Relaxed structures from a DFT study of an ordered monolayer of the carboxylic acid C11H5F17O2 (R-COOH → RCOO* + ½ H2, R = 1H,1H,2H,2H-perfluorodecyl) on bare Cu(100)

They can include metastable forms, forms that only their symmetry keeps from distorting, and reference structures, such as a clean host or a free molecule. Many lattices were held, and may come from another functional. Learned potentials proposed many of the starting structures, and made any amorphous part.

A slab (11 C, 20 Cu, 17 F, 4 H and 2 O atoms), relaxed in rev-vdW-DF2 with the first 10 atoms held:
54
Lattice="-5.035 2.5175 0 -2.5175 -5.035 0 0 0 42" pbc="T T F"
Cu -3.776 -3.776 1
Cu -6.294 -1.259 1
Cu -3.776 -1.259 1
Cu -1.259 -1.259 1
Cu -3.776 1.259 1
Cu -5.035 -2.518 2.78
Cu -2.518 -2.518 2.78
Cu -5.035 0 2.78
Cu -2.518 0 2.78
Cu 0 0 2.78
Cu -3.787 -3.811 4.616
Cu -6.302 -1.263 4.623
Cu -1.247 -1.251 4.619
Cu -3.768 -1.218 4.617
Cu -3.777 1.248 4.638
Cu -2.559 -2.537 6.32
Cu -5.008 -2.497 6.354
Cu -5.068 -0.032 6.447
Cu -7.493 -2.486 6.485
Cu -2.512 0.038 6.488
O -5.185 1.298 8.133
O -2.271 -0.483 8.411
C -1.286 -1.201 8.758
H -6.181 -0.629 9.592
H -3.59 -2.402 9.664
C -1.446 -2.139 9.934
C -2.881 -2.128 10.463
H -5.758 0.67 10.714
H -3.148 -1.118 10.807
F -2.945 -4.408 11.144
F -5.408 -3.242 11.297
C -3.072 -3.102 11.604
C -4.477 -2.966 12.271
F -2.112 -2.926 12.574
F -4.623 -1.66 12.651
F -2.234 -0.147 13.057
F -4.602 1.225 13.259
C -4.769 -3.89 13.506
C -3.632 1.413 14.201
F -3.785 -3.733 14.435
F -6.195 -2.324 14.619
F -3.413 -0.731 15.317
F -5.357 0.329 15.421
C -4.004 0.495 15.446
F -4.87 -3.471 16.816
C -3.63 1.088 16.849
F -4.481 2.122 17.124
F -4.859 -0.704 17.874
F -2.639 -0.782 17.954
C -3.724 0.043 18.014
C -3.759 0.682 19.443
F -5.279 -3.449 19.585
F -4.941 1.292 19.672
F -3.593 -0.296 20.361

A slab (11 C, 20 Cu, 17 F, 4 H and 2 O atoms), relaxed in rev-vdW-DF2 with the first 10 atoms held:
54
Lattice="-5.035 2.5175 0 -2.5175 -5.035 0 0 0 42" pbc="T T F"
Cu -3.776 -3.776 1
Cu -6.294 -1.259 1
Cu -3.776 -1.259 1
Cu -1.259 -1.259 1
Cu -3.776 1.259 1
Cu -5.035 -2.518 2.78
Cu -2.518 -2.518 2.78
Cu -5.035 0 2.78
Cu -2.518 0 2.78
Cu 0 0 2.78
Cu -6.334 -1.256 4.626
Cu -3.752 -1.265 4.592
Cu -1.254 -1.24 4.616
Cu -3.77 1.258 4.623
Cu -3.767 -3.79 4.652
Cu -5.036 -0.031 6.313
Cu -5.026 -2.498 6.354
Cu -7.511 -2.511 6.516
Cu -2.523 -2.517 6.453
Cu -2.54 0.052 6.452
O -2.391 -1.113 8.136
O -0.255 -0.433 8.467
C -1.297 -1.058 8.826
H -5.585 -0.178 9.925
C -1.251 -1.86 10.11
H -2.24 -2.291 10.315
F -4.323 -4.004 10.887
H -4.804 1.945 11.06
C -0.719 -1.07 11.311
C -1.705 -0.017 11.789
F -2.973 -0.556 11.901
H -5.566 0.756 12.146
F -2.586 -3.873 13.026
F -4.819 -2.292 13.059
C -1.302 0.574 13.178
C -4.787 -3.417 13.833
F -3.519 1.068 13.864
F -1.185 -0.486 14.039
C -4.4 -3.011 15.306
F -3.123 -2.527 15.314
F -5.001 -0.718 15.355
F -6.616 -2.201 15.676
C -5.315 -1.909 15.947
F -1.958 0.897 16.071
C -5.178 -1.779 17.531
F -5.993 0.481 17.47
F -3.81 0.12 17.771
F -4.068 -2.451 17.96
F -6.281 -2.335 18.101
C -5.063 -0.322 18.067
C -5.276 -0.192 19.615
F -1.534 -2.922 19.941
F -4.937 1.059 19.998
F -4.5 -1.073 20.285

A slab (11 C, 20 Cu, 17 F, 4 H and 2 O atoms), relaxed in rev-vdW-DF2 with the first 10 atoms held:
54
Lattice="-5.035 2.5175 0 -2.5175 -5.035 0 0 0 42" pbc="T T F"
Cu -3.776 -3.776 1
Cu -6.294 -1.259 1
Cu -3.776 -1.259 1
Cu -1.259 -1.259 1
Cu -3.776 1.259 1
Cu -5.035 -2.518 2.78
Cu -2.518 -2.518 2.78
Cu -5.035 0 2.78
Cu -2.518 0 2.78
Cu 0 0 2.78
Cu -3.777 -3.778 4.641
Cu -3.751 -1.27 4.626
Cu -1.284 -1.252 4.634
Cu -6.306 -1.234 4.613
Cu -3.762 1.238 4.603
Cu -5.053 -2.485 6.355
Cu -5.035 0.003 6.366
Cu -5.012 2.481 6.359
Cu -2.51 -2.565 6.525
Cu -2.501 0.036 6.497
O -2.832 -0.11 8.435
O -2.656 -2.372 8.488
C -2.855 -1.237 9.037
C -3.19 -1.245 10.515
H -4.212 -1.659 10.6
H -3.721 0.866 10.598
H -2.525 -1.963 11.02
C -3.118 0.139 11.162
H -2.079 0.506 11.175
F -6.658 -2.638 12.603
F -4.965 -0.26 12.611
C -3.623 0.087 12.589
F -2.934 -0.878 13.292
C -3.488 1.442 13.346
F -4.673 -3.275 13.372
F -5.427 1.621 14.724
C -4.07 1.48 14.808
F -6.158 -1.227 15.008
F -3.771 0.304 15.433
C -6.025 -2.397 15.693
F -4.7 -2.643 15.901
F -2.611 -3.733 17.005
C -6.753 -2.238 17.097
F -4.919 1.657 17.4
F -4.887 -0.974 17.892
C -5.773 -1.934 18.282
F -5.093 -3.081 18.583
F -1.861 -2.65 19.379
C -6.486 -1.418 19.58
F -2.542 -4.712 19.849
F -4.414 -0.774 20.613
C -5.577 -1.422 20.854
F -5.304 -2.682 21.255
F -6.23 -0.786 21.853

A slab (20 Cu atoms), relaxed in rev-vdW-DF2 with the first 10 atoms held:
20
Lattice="-5.035 2.5175 0 -2.5175 -5.035 0 0 0 42" pbc="T T F"
Cu -3.776 -3.776 1
Cu -6.294 -1.259 1
Cu -3.776 -1.259 1
Cu -1.259 -1.259 1
Cu -3.776 1.259 1
Cu -5.035 -2.518 2.78
Cu -2.518 -2.518 2.78
Cu -5.035 0 2.78
Cu -2.518 0 2.78
Cu 0 0 2.78
Cu -3.777 -3.776 4.619
Cu -6.293 -1.259 4.619
Cu -3.777 -1.259 4.62
Cu -1.26 -1.26 4.618
Cu -3.776 1.258 4.618
Cu -5.037 -2.519 6.41
Cu -2.517 -2.519 6.41
Cu -5.036 0 6.41
Cu -2.518 -0.001 6.41
Cu -0.001 -0.001 6.408

A slab (11 C, 24 Cu, 17 F, 4 H and 2 O atoms), relaxed in rev-vdW-DF2 with the first 12 atoms held:
58
Lattice="5.035 0 0 0 7.5525 0 0 0 42" pbc="T T F"
Cu 1.259 1.259 1
Cu 3.776 1.259 1
Cu 1.259 3.776 1
Cu 3.776 3.776 1
Cu 1.259 6.294 1
Cu 3.776 6.294 1
Cu 0 0 2.78
Cu 2.518 0 2.78
Cu 0 2.518 2.78
Cu 2.518 2.518 2.78
Cu 0 5.035 2.78
Cu 2.518 5.035 2.78
Cu 1.256 1.243 4.629
Cu 3.78 1.24 4.637
Cu 1.251 3.772 4.614
Cu 3.793 3.773 4.609
Cu 1.257 6.313 4.644
Cu 3.773 6.322 4.661
Cu 2.538 2.544 6.327
Cu 2.516 5 6.411
Cu 5.034 5.04 6.41
Cu 0.004 2.574 6.452
Cu 2.513 7.49 6.521
Cu 5.023 7.516 6.499
O 0.169 1.231 8.128
O 2.303 0.558 8.431
C 1.308 1.273 8.746
H 3.369 2.692 8.92
F 2.033 5.066 9.467
F 4.23 4.776 9.624
H 0.72 3.084 9.703
C 1.458 2.29 9.868
C 2.887 2.857 9.899
C 3.009 4.354 10.134
H 3.521 2.334 10.63
H 1.198 1.796 10.82
F 3.951 6.917 11.07
C 2.98 4.785 11.627
F 1.805 6.852 11.619
C 3.038 6.334 11.901
F 4.043 4.177 12.243
F 1.828 4.296 12.19
F 4.266 1.331 12.877
F 2.125 1.157 13.443
C 3.435 6.706 13.377
F 4.713 6.279 13.592
C 3.381 0.688 13.702
F 2.593 6.059 14.237
F 0.117 2.942 14.834
F 2.956 3.291 14.85
C 3.736 1.053 15.192
C 3.974 2.585 15.422
F 4.866 0.392 15.571
F 2.703 0.649 15.989
C 4.054 3.022 16.922
F 4.427 4.321 16.967
F 2.855 2.897 17.529
F 4.967 2.282 17.589

A slab (11 C, 24 Cu, 17 F, 4 H and 2 O atoms), relaxed in rev-vdW-DF2 with the first 12 atoms held:
58
Lattice="-5.035 5.035 0 -2.5175 -5.035 0 0 0 42" pbc="T T F"
Cu -3.776 -1.259 1
Cu -1.259 -1.259 1
Cu -6.294 1.259 1
Cu -3.776 1.259 1
Cu -1.259 1.259 1
Cu -3.776 3.776 1
Cu -2.518 -2.517 2.78
Cu -5.035 0 2.78
Cu -2.518 0 2.78
Cu 0 0 2.78
Cu -5.035 2.518 2.78
Cu -2.518 2.518 2.78
Cu -3.804 -3.747 4.609
Cu -1.242 -1.28 4.607
Cu -3.792 -1.249 4.621
Cu -6.261 1.248 4.633
Cu -3.772 3.76 4.642
Cu -3.786 1.27 4.666
Cu -2.558 -4.981 6.34
Cu -2.513 -2.516 6.381
Cu -2.498 -0.027 6.377
Cu -5.029 -0.001 6.474
Cu -5.067 2.506 6.503
Cu -2.473 2.455 6.515
O -5.209 -1.29 8.144
O -4.768 2.916 8.452
C -3.834 3.717 8.759
H -1.112 0.027 9.295
H -6.172 0.665 9.517
C -6.585 -0.302 9.856
C -0.522 -0.208 10.199
H -0.888 -1.171 10.579
F -3.067 -2.914 10.683
H -5.987 -0.6 10.736
F -3.09 1.315 10.682
C -3.327 -4.165 11.217
C -2.296 0.855 11.709
F -2.643 -0.442 11.963
F -2.514 -4.301 12.328
F -4.649 2.736 12.421
F -4.597 -2.098 12.851
C -2.602 1.684 13.001
F -4.766 0.639 13.14
C -4.138 1.837 13.318
F -1.562 -1.868 14.065
F -1.987 1.077 14.053
C -4.452 2.333 14.775
F -3.815 3.528 14.96
C -5.982 2.514 15.091
F -6.541 1.276 15.217
F -3.963 1.422 15.664
F -3.576 -1.588 15.924
F -0.959 -0.398 16.169
C -1.222 -1.712 16.405
C -2.695 -1.807 16.928
F -5.436 2.881 17.403
F -2.94 -3.017 17.472
F -2.879 -0.863 17.878

A slab (11 C, 24 Cu, 17 F, 4 H and 2 O atoms), relaxed in rev-vdW-DF2 with the first 12 atoms held:
58
Lattice="5.035 0 0 0 7.5525 0 0 0 42" pbc="T T F"
Cu 1.259 1.259 1
Cu 3.776 1.259 1
Cu 1.259 3.776 1
Cu 3.776 3.776 1
Cu 1.259 6.294 1
Cu 3.776 6.294 1
Cu 0 0 2.78
Cu 2.518 0 2.78
Cu 0 2.518 2.78
Cu 2.518 2.518 2.78
Cu 0 5.035 2.78
Cu 2.518 5.035 2.78
Cu 3.763 1.253 4.626
Cu 1.27 3.766 4.608
Cu 3.755 3.772 4.616
Cu 3.78 6.301 4.621
Cu 1.266 1.245 4.66
Cu 1.268 6.321 4.651
Cu 5.019 2.557 6.337
Cu 0.01 5.029 6.386
Cu 2.516 5.019 6.39
Cu 0.031 0 6.472
Cu 2.455 2.528 6.506
Cu 2.508 7.506 6.5
O 3.747 0.153 8.157
O 2.979 2.258 8.435
C 3.73 1.294 8.775
H 0.718 3.254 9.264
H 0.503 0.812 9.817
C 4.672 1.48 9.946
H 4.181 3.583 10.038
C 0.045 2.952 10.085
F 1.991 5.127 10.71
H 4.136 1.143 10.851
C 0.741 3.224 11.397
F 4.925 5.446 11.351
F 1.947 2.541 11.477
C 1.039 4.747 11.624
F 5 2.777 12.443
F 2.813 7.042 12.431
F 0.689 7.376 12.981
C 1.515 5.137 13.067
F 2.649 4.426 13.345
C 1.816 6.667 13.287
F 0.537 4.781 13.945
F 3.417 1.462 14.131
F 1.302 1.671 14.778
C 2.253 7.03 14.759
C 2.475 1.013 15.009
F 3.421 6.375 15.028
F 1.293 6.597 15.626
F 4.103 3.411 15.879
C 2.946 1.378 16.46
F 2.018 3.601 16.552
F 4.129 0.753 16.725
C 3.168 2.909 16.711
F 2.009 0.957 17.358
F 3.594 3.069 17.986

A slab (11 C, 28 Cu, 17 F, 4 H and 2 O atoms), relaxed in rev-vdW-DF2 with the first 14 atoms held:
62
Lattice="-7.5525 2.5175 0 -2.5175 -5.035 0 0 0 42" pbc="T T F"
Cu -3.776 -3.776 1
Cu -8.811 -1.259 1
Cu -6.294 -1.259 1
Cu -3.776 -1.259 1
Cu -1.259 -1.259 1
Cu -6.294 1.259 1
Cu -3.776 1.259 1
Cu -7.553 -2.517 2.78
Cu -5.035 -2.518 2.78
Cu -2.518 -2.518 2.78
Cu -7.553 0 2.78
Cu -5.035 0 2.78
Cu -2.518 0 2.78
Cu 0 0 2.78
Cu -3.76 -3.781 4.625
Cu -6.314 -3.749 4.633
Cu -8.8 -1.268 4.642
Cu -3.774 -1.25 4.594
Cu -1.234 -1.26 4.64
Cu -6.319 -1.261 4.659
Cu -6.299 1.24 4.665
Cu -5.015 -2.525 6.419
Cu -2.555 -2.442 6.376
Cu -4.994 -0.06 6.413
Cu -2.531 0.042 6.409
Cu -0.046 0.014 6.436
Cu -7.495 -2.593 6.521
Cu -7.512 -0.025 6.511
O -8.757 -2.42 8.13
O -8.421 -0.187 8.322
C -8.986 -1.27 8.678
H -3.445 -1.964 8.967
H -3.258 -4.496 9.502
C -2.486 -3.753 9.764
C -3.089 -2.357 9.936
F -4.991 -0.266 10.093
F -5.318 -3.109 10.313
H -2.341 -1.649 10.324
H -9.573 -1.585 10.7
C -4.268 -2.394 10.877
F -7.193 -1.081 11.11
C -4.817 -0.984 11.247
C -6.178 -0.99 12.028
F -3.868 -0.352 12.005
F -3.924 -3.034 12.051
F -6.066 1.391 12.186
F -1.036 -1.368 12.368
F -6.231 -2.074 12.852
C -6.424 0.285 12.903
C -7.93 0.454 13.347
F -8.508 -0.775 13.468
F -5.635 0.201 14.013
F -2.204 0.333 14.201
F -2.91 -1.74 14.594
C -8.105 1.21 14.708
F -7.257 2.279 14.726
C -2.007 -0.78 14.96
F -7.768 0.355 15.719
C -2.305 -0.394 16.445
F -3.491 0.253 16.494
F -1.339 0.426 16.921
F -2.38 -1.49 17.228

A slab (11 C, 28 Cu, 17 F, 4 H and 2 O atoms), relaxed in rev-vdW-DF2 with the first 14 atoms held:
62
Lattice="-7.5525 2.5175 0 -2.5175 -5.035 0 0 0 42" pbc="T T F"
Cu -3.776 -3.776 1
Cu -8.811 -1.259 1
Cu -6.294 -1.259 1
Cu -3.776 -1.259 1
Cu -1.259 -1.259 1
Cu -6.294 1.259 1
Cu -3.776 1.259 1
Cu -7.553 -2.517 2.78
Cu -5.035 -2.518 2.78
Cu -2.518 -2.518 2.78
Cu -7.553 0 2.78
Cu -5.035 0 2.78
Cu -2.518 0 2.78
Cu 0 0 2.78
Cu -3.796 -3.752 4.635
Cu -8.802 -1.281 4.625
Cu -3.796 -1.255 4.633
Cu -1.263 -1.253 4.588
Cu -6.298 -3.767 4.682
Cu -6.295 -1.274 4.653
Cu -6.257 1.263 4.657
Cu -2.556 -5.018 6.415
Cu -2.491 -2.526 6.392
Cu -2.492 -0.039 6.409
Cu -7.583 0.065 6.355
Cu -4.999 -2.589 6.514
Cu -7.607 -2.527 6.534
Cu -5.014 0.006 6.475
O -5.186 -1.324 8.132
O -7.333 -1.954 8.462
C -6.33 -1.232 8.742
H -8.413 0.467 9.095
H -5.818 0.69 9.492
C -6.444 -0.163 9.805
C -7.896 0.265 10.05
F -9.922 -2.438 10.172
F -2.656 -0.586 10.23
H -8.462 -0.525 10.566
H -5.991 -0.556 10.73
C -7.944 1.529 10.877
F -4.378 -3.264 10.999
C -1.828 -0.581 11.325
F -4.297 1.075 11.915
C -4.455 -4.197 11.998
F -7.184 1.382 12.022
F -2.265 -1.549 12.187
C -5.773 -3.938 12.806
F -5.329 -1.575 12.807
F -3.406 -4.019 12.855
F -7.837 -1.426 13.067
C -5.81 -2.58 13.592
F -3.421 0.114 13.733
C -7.264 -2.172 14.06
F -5.501 1.747 14.25
F -5.001 -2.708 14.683
F -1.189 -2.048 14.818
C -7.285 -1.354 15.394
F -6.274 -0.439 15.385
F -2.13 -3.914 15.514
C -8.616 -0.577 15.661
F -7.094 -2.219 16.431
F -8.6 -0.108 16.928

A slab (11 C, 28 Cu, 17 F, 4 H and 2 O atoms), relaxed in rev-vdW-DF2 with the first 14 atoms held:
62
Lattice="-7.5525 2.5175 0 -2.5175 -5.035 0 0 0 42" pbc="T T F"
Cu -3.776 -3.776 1
Cu -8.811 -1.259 1
Cu -6.294 -1.259 1
Cu -3.776 -1.259 1
Cu -1.259 -1.259 1
Cu -6.294 1.259 1
Cu -3.776 1.259 1
Cu -7.553 -2.517 2.78
Cu -5.035 -2.518 2.78
Cu -2.518 -2.518 2.78
Cu -7.553 0 2.78
Cu -5.035 0 2.78
Cu -2.518 0 2.78
Cu 0 0 2.78
Cu -3.797 -3.753 4.636
Cu -8.801 -1.282 4.623
Cu -3.796 -1.256 4.634
Cu -1.263 -1.255 4.588
Cu -6.296 -3.768 4.684
Cu -6.294 -1.275 4.653
Cu -6.257 1.261 4.657
Cu -2.555 -5.021 6.413
Cu -2.49 -2.528 6.391
Cu -2.491 -0.042 6.411
Cu -7.583 0.063 6.353
Cu -4.997 -2.593 6.522
Cu -7.606 -2.529 6.534
Cu -5.013 0.003 6.475
O -5.187 -1.324 8.139
O -7.34 -1.941 8.456
C -6.333 -1.227 8.743
H -8.399 0.5 9.074
H -5.812 0.689 9.503
C -6.449 -0.159 9.807
C -7.899 0.284 10.036
F -9.901 -2.426 10.182
F -2.64 -0.54 10.19
H -8.481 -0.504 10.536
H -6.011 -0.558 10.737
C -7.945 1.542 10.871
F -4.378 -3.235 10.984
C -1.83 -0.552 11.299
F -4.293 1.091 11.916
C -4.45 -4.171 11.979
F -7.205 1.377 12.027
F -2.294 -1.518 12.148
F -3.397 -3.996 12.832
C -5.762 -3.916 12.799
F -5.314 -1.554 12.8
F -7.823 -1.406 13.058
C -5.798 -2.559 13.585
F -3.398 0.136 13.73
C -7.251 -2.149 14.053
F -5.488 1.771 14.247
F -4.989 -2.688 14.677
F -1.171 -2.022 14.802
C -7.273 -1.329 15.387
F -6.258 -0.418 15.381
F -2.117 -3.886 15.496
C -8.604 -0.55 15.646
F -7.088 -2.194 16.425
F -8.592 -0.078 16.913
